Relaxed structures from a DFT study of In at the Σ3 (111)[1-10] symmetric tilt grain boundary in bcc Mo

They can include metastable forms and reference structures, such as a clean host or a free molecule. Learned potentials proposed many of the starting structures, and made any amorphous part.

A slab (InMo119), relaxed in r2SCAN with the first 20 atoms held:
120
Lattice="8.9117 0 0 4.4559 7.7178 0 0 0 39.11" pbc="T T F"
Mo 5.629 3.098 18.113
Mo 10.085 3.098 18.113
Mo 7.857 6.957 18.113
Mo 12.313 6.957 18.113
Mo 1.177 0.522 18.783
Mo 5.633 0.522 18.783
Mo 3.405 4.381 18.783
Mo 7.861 4.381 18.783
Mo 3.335 1.945 20.019
Mo 7.791 1.945 20.019
Mo 5.563 5.804 20.019
Mo 10.019 5.804 20.019
Mo 1.04 0.786 21.205
Mo 5.496 0.786 21.205
Mo 3.268 4.644 21.205
Mo 7.724 4.644 21.205
Mo 5.498 3.351 21.928
Mo 9.954 3.351 21.928
Mo 7.726 7.21 21.928
Mo 12.182 7.21 21.928
In 3.413 1.815 6.072
Mo 7.869 1.792 6.483
Mo 5.617 5.686 6.484
Mo 10.12 5.686 6.485
Mo 12.325 6.965 7.229
Mo 5.702 3.137 7.258
Mo 10.035 3.137 7.258
Mo 7.869 6.889 7.256
Mo 1.214 0.545 7.974
Mo 5.613 0.544 7.974
Mo 3.413 4.355 7.972
Mo 7.869 4.39 8.034
Mo 7.869 1.791 8.947
Mo 5.618 5.687 8.948
Mo 10.12 5.687 8.948
Mo 3.413 1.816 8.986
Mo 12.324 6.96 9.84
Mo 5.652 3.107 9.858
Mo 10.085 3.107 9.858
Mo 7.868 6.947 9.856
Mo 1.185 0.528 10.783
Mo 5.64 0.528 10.783
Mo 3.412 4.387 10.783
Mo 7.868 4.388 10.78
Mo 3.412 1.813 11.667
Mo 7.867 1.81 11.698
Mo 5.636 5.675 11.697
Mo 10.1 5.675 11.697
Mo 5.639 3.097 12.61
Mo 10.095 3.097 12.61
Mo 7.867 6.957 12.61
Mo 12.323 6.956 12.607
Mo 1.192 0.528 13.51
Mo 5.63 0.528 13.51
Mo 3.411 4.372 13.511
Mo 7.867 4.382 13.512
Mo 3.41 1.807 14.432
Mo 7.866 1.804 14.423
Mo 5.637 5.666 14.423
Mo 10.096 5.666 14.423
Mo 5.64 3.094 15.327
Mo 10.092 3.094 15.327
Mo 7.866 6.95 15.325
Mo 12.322 6.952 15.319
Mo 1.175 0.525 16.222
Mo 5.637 0.525 16.222
Mo 3.406 4.389 16.221
Mo 7.862 4.386 16.222
Mo 3.408 1.803 17.147
Mo 7.864 1.802 17.155
Mo 5.635 5.663 17.155
Mo 10.093 5.663 17.155
Mo 3.266 2.075 22.868
Mo 7.722 2.075 22.867
Mo 5.494 5.933 22.866
Mo 9.95 5.933 22.867
Mo 1.042 0.784 23.799
Mo 5.497 0.784 23.799
Mo 3.27 4.643 23.799
Mo 7.725 4.643 23.799
Mo 5.494 3.362 24.685
Mo 9.95 3.362 24.685
Mo 7.722 7.221 24.685
Mo 12.177 7.221 24.684
Mo 3.266 2.075 25.587
Mo 7.722 2.074 25.587
Mo 5.494 5.934 25.587
Mo 9.95 5.934 25.587
Mo 1.039 0.788 26.494
Mo 5.495 0.788 26.494
Mo 3.267 4.647 26.495
Mo 7.723 4.647 26.494
Mo 5.495 3.363 27.411
Mo 9.951 3.363 27.411
Mo 7.723 7.222 27.411
Mo 12.179 7.222 27.411
Mo 3.267 2.078 28.325
Mo 7.722 2.078 28.325
Mo 5.495 5.937 28.325
Mo 9.95 5.937 28.325
Mo 1.039 0.789 29.259
Mo 5.494 0.789 29.259
Mo 3.267 4.648 29.259
Mo 7.723 4.648 29.26
Mo 5.495 3.363 30.153
Mo 9.951 3.363 30.153
Mo 7.723 7.222 30.153
Mo 12.178 7.222 30.153
Mo 3.267 2.074 31.158
Mo 7.723 2.074 31.158
Mo 5.495 5.933 31.158
Mo 9.951 5.933 31.158
Mo 1.039 0.79 31.882
Mo 5.495 0.79 31.882
Mo 3.267 4.649 31.882
Mo 7.723 4.649 31.882
Mo 5.495 3.357 32.607
Mo 9.951 3.357 32.607
Mo 7.723 7.216 32.607
Mo 12.179 7.216 32.607

A slab (InMo119), relaxed in r2SCAN with the first 20 atoms held:
120
Lattice="8.9117 0 0 4.4559 7.7178 0 0 0 39.11" pbc="T T F"
Mo 5.629 3.098 18.113
Mo 10.085 3.098 18.113
Mo 7.857 6.957 18.113
Mo 12.313 6.957 18.113
Mo 1.177 0.522 18.783
Mo 5.633 0.522 18.783
Mo 3.405 4.381 18.783
Mo 7.861 4.381 18.783
Mo 3.335 1.945 20.019
Mo 7.791 1.945 20.019
Mo 5.563 5.804 20.019
Mo 10.019 5.804 20.019
Mo 1.04 0.786 21.205
Mo 5.496 0.786 21.205
Mo 3.268 4.644 21.205
Mo 7.724 4.644 21.205
Mo 5.498 3.351 21.928
Mo 9.954 3.351 21.928
Mo 7.726 7.21 21.928
Mo 12.182 7.21 21.928
Mo 7.862 1.754 6.503
Mo 5.585 5.696 6.505
Mo 10.139 5.696 6.505
Mo 12.318 6.96 7.242
Mo 5.685 3.125 7.274
Mo 10.04 3.125 7.275
Mo 7.862 6.9 7.272
Mo 1.199 0.536 8.037
Mo 5.613 0.536 8.036
Mo 3.406 4.365 8.036
Mo 7.862 4.386 8.022
Mo 3.406 1.812 8.819
Mo 7.862 1.782 8.95
Mo 5.609 5.685 8.952
Mo 10.116 5.685 8.952
Mo 5.645 3.102 9.843
Mo 10.079 3.102 9.843
Mo 7.862 6.944 9.842
Mo 12.318 6.955 9.878
Mo 1.191 0.531 10.777
Mo 5.622 0.531 10.777
Mo 3.406 4.367 10.777
Mo 7.862 4.383 10.779
Mo 3.406 1.809 11.655
Mo 7.862 1.811 11.704
Mo 5.634 5.669 11.704
Mo 10.09 5.669 11.704
Mo 5.635 3.094 12.612
Mo 10.09 3.094 12.612
Mo 7.862 6.952 12.612
Mo 12.318 6.952 12.605
Mo 1.19 0.526 13.512
Mo 5.623 0.526 13.512
Mo 3.407 4.366 13.512
Mo 7.862 4.378 13.513
Mo 3.407 1.803 14.429
Mo 7.863 1.8 14.423
Mo 5.633 5.664 14.423
Mo 10.093 5.664 14.423
Mo 5.637 3.092 15.326
Mo 10.09 3.092 15.326
Mo 7.863 6.947 15.325
Mo 12.319 6.949 15.323
Mo 1.175 0.524 16.219
Mo 5.633 0.524 16.219
Mo 3.404 4.386 16.219
Mo 7.86 4.383 16.218
Mo 3.407 1.801 17.148
Mo 7.863 1.801 17.155
Mo 5.634 5.661 17.155
Mo 10.091 5.661 17.155
Mo 3.266 2.072 22.869
Mo 7.722 2.073 22.867
Mo 5.494 5.932 22.867
Mo 9.95 5.932 22.868
Mo 1.041 0.78 23.795
Mo 5.5 0.78 23.795
Mo 3.27 4.642 23.795
Mo 7.726 4.641 23.796
Mo 5.494 3.359 24.686
Mo 9.95 3.359 24.686
Mo 7.722 7.217 24.687
Mo 12.178 7.218 24.692
Mo 3.267 2.07 25.578
Mo 7.723 2.072 25.584
Mo 5.495 5.928 25.584
Mo 9.95 5.928 25.584
Mo 1.039 0.783 26.505
Mo 5.496 0.783 26.505
Mo 3.268 4.643 26.505
Mo 7.724 4.642 26.495
Mo 5.494 3.356 27.413
Mo 9.954 3.356 27.413
Mo 7.724 7.218 27.414
Mo 12.18 7.216 27.41
Mo 3.268 2.072 28.326
Mo 7.723 2.068 28.331
Mo 5.492 5.933 28.331
Mo 9.955 5.933 28.331
Mo 1.027 0.776 29.247
Mo 5.508 0.776 29.247
Mo 7.724 4.643 29.245
Mo 3.268 4.657 29.247
Mo 5.496 3.357 30.155
Mo 9.951 3.357 30.155
Mo 7.724 7.214 30.156
Mo 12.18 7.215 30.193
Mo 3.268 2.068 31.007
Mo 7.724 2.052 31.142
Mo 5.481 5.935 31.144
Mo 9.967 5.935 31.144
Mo 1.061 0.795 31.933
Mo 5.475 0.795 31.932
Mo 3.268 4.62 31.934
Mo 7.724 4.643 31.854
Mo 5.548 3.383 32.637
Mo 9.901 3.383 32.637
Mo 7.724 7.152 32.637
Mo 12.18 7.212 32.659
In 3.268 2.07 33.88
